Relaxed structures from a DFT study of Fe on In's site in In2O3 (Ia-3); on the In site with 6 O at a mean 2.19 Å

They can include metastable forms, forms that only their symmetry keeps from distorting, and reference structures, such as a clean host or a free molecule. Many lattices were held, and may come from another functional. Learned potentials proposed many of the starting structures, and made any amorphous part.

A supercell with the defect (1 Fe, 63 In and 96 O atoms, net moment 5 μB), relaxed in HSE06:
160
Lattice="0 -10.157 -10.157 0 -10.157 10.157 -10.157 0 10.157" pbc="T T T"
In -2.193 -10.16 -7.622
In -0.001 -7.617 -7.273
O -0.97 -11.578 -6.426
O -1.427 -8.813 -6.048
In -2.541 -12.351 -5.081
In -0.003 -10.157 -5.079
O -1.419 -13.894 -4.109
O -3.688 -8.816 -4.107
O -4.112 -11.58 -3.734
O -1.35 -11.126 -3.658
O -0.97 -6.499 -3.736
In -0.001 -12.698 -2.886
In -2.193 -15.239 -2.537
In -2.892 -10.157 -2.539
In -2.193 -5.075 -2.541
In -5.103 -12.677 -2.198
In -0.001 -7.616 -2.193
O -6.492 -11.067 -1.481
O -3.737 -14.259 -1.425
O -1.35 -9.188 -1.421
O -0.97 -13.815 -1.343
O -4.112 -8.734 -1.344
O -0.962 -3.648 -1.342
O -1.414 -16.584 -0.975
O -3.688 -11.498 -0.972
O -1.419 -6.42 -0.97
In -5.078 -15.229 -0.002
In 0 -15.244 0
In -2.546 -13.039 -0.005
In -7.631 -12.324 -0.027
In -0.002 -10.157 0
In -5.108 -10.145 -0.021
In -2.542 -7.963 0.002
In -5.078 -5.078 0.002
In -2.536 -2.881 0
O -3.658 -16.578 0.971
O -1.427 -11.501 0.97
O -6.506 -8.811 0.976
O -3.655 -6.421 0.97
O -1.413 -1.34 0.96
O -0.959 -18.895 1.336
O -4.109 -13.812 1.343
O -6.055 -11.574 1.323
O -0.97 -8.736 1.347
O -4.107 -3.656 1.343
O -1.344 -14.266 1.42
O -8.815 -11.117 1.414
O -3.74 -9.189 1.416
O -6.422 -6.052 1.417
O -1.343 -4.107 1.422
In -0.001 -12.697 2.195
In -5.078 -7.618 2.194
In -2.885 -15.235 2.539
In -7.275 -10.157 2.538
In -2.194 -10.153 2.544
In -2.883 -5.078 2.539
In -5.081 -12.695 2.877
In -5.078 -2.539 2.885
O -4.109 -16.658 3.735
O -1.345 -16.205 3.659
O -6.422 -14.269 3.659
O -9.186 -13.817 3.731
O -0.959 -11.575 3.743
O -3.733 -11.13 3.656
O -8.815 -9.186 3.66
O -6.05 -8.738 3.735
O -4.107 -6.501 3.735
O -1.343 -6.051 3.657
O -6.422 -4.105 3.661
O -3.74 -0.968 3.662
O -3.659 -13.893 4.108
O -6.499 -11.504 4.101
O -1.413 -8.817 4.119
O -8.737 -6.418 4.107
O -3.656 -3.736 4.108
In -2.547 -17.433 5.083
In -5.078 -15.244 5.082
In 0 -15.23 5.078
In -7.617 -13.045 5.078
In -2.535 -12.354 5.077
In -5.078 -10.158 5.078
In -7.619 -7.962 5.079
In -2.537 -7.276 5.078
In -5.078 -5.079 5.077
In -7.616 -2.864 5.098
In -5.107 -0.012 5.099
O -8.737 -11.504 6.046
O -3.657 -8.816 6.05
O -6.501 -6.422 6.05
O -6.5 -16.602 6.053
O -1.414 -13.887 6.053
O -6.049 -13.823 6.423
O -4.106 -11.58 6.422
O -9.188 -8.737 6.424
O -0.962 -6.509 6.421
O -6.047 -3.66 6.421
O -3.737 -16.212 6.503
O -8.811 -14.269 6.501
O -1.338 -11.132 6.5
O -6.423 -9.188 6.499
O -3.731 -6.051 6.498
O -8.813 -4.091 6.501
O -6.492 -19.404 6.56
In -5.103 -17.794 7.277
In -5.078 -7.617 7.273
In -7.272 -15.241 7.619
In -7.964 -10.157 7.618
In -2.882 -10.157 7.618
In -7.272 -5.073 7.616
In -10.14 -17.794 7.95
In -5.078 -12.697 7.963
O -8.813 -16.223 8.734
O -3.731 -14.263 8.737
O -6.423 -11.126 8.737
O -1.338 -9.181 8.735
O -8.811 -6.044 8.734
O -6.047 -16.654 8.814
O -9.188 -11.577 8.811
O -4.106 -8.734 8.814
O -6.049 -6.491 8.812
O -9.159 -1.368 8.776
O -8.664 -19.027 9.104
O -6.501 -13.891 9.186
O -3.658 -11.498 9.186
O -8.737 -8.81 9.189
O -6.5 -3.712 9.182
In -10.138 -20.307 10.134
In -7.617 -17.45 10.138
In -7.619 -12.352 10.157
In -5.078 -10.156 10.158
In -2.536 -7.96 10.157
In -7.617 -7.269 10.158
In -10.154 -5.072 10.158
O -8.737 -13.896 11.129
O -6.499 -8.81 11.135
O -8.733 -3.724 11.118
O -9.18 -16.669 11.493
O -6.049 -11.576 11.5
O -9.186 -6.497 11.504
O -8.815 -11.128 11.575
O -3.733 -9.184 11.579
O -6.421 -6.045 11.576
In -10.154 -2.536 12.345
In -5.081 -7.62 12.359
In -7.957 -15.235 12.696
In -7.275 -10.156 12.697
In -7.964 -5.078 12.696
In -10.154 -7.622 13.047
O -8.815 -9.197 13.822
O -9.18 -13.802 13.9
O -6.055 -8.739 13.912
O -6.507 -11.503 14.26
O -8.734 -6.433 14.274
In -10.155 -5.082 15.235
In -10.139 -10.164 15.259
In -7.632 -7.99 15.263
O -8.663 -11.443 16.289
O -9.159 -8.789 16.617
In -10.14 -12.677 17.442
Fe -7.956 -10.157 17.774
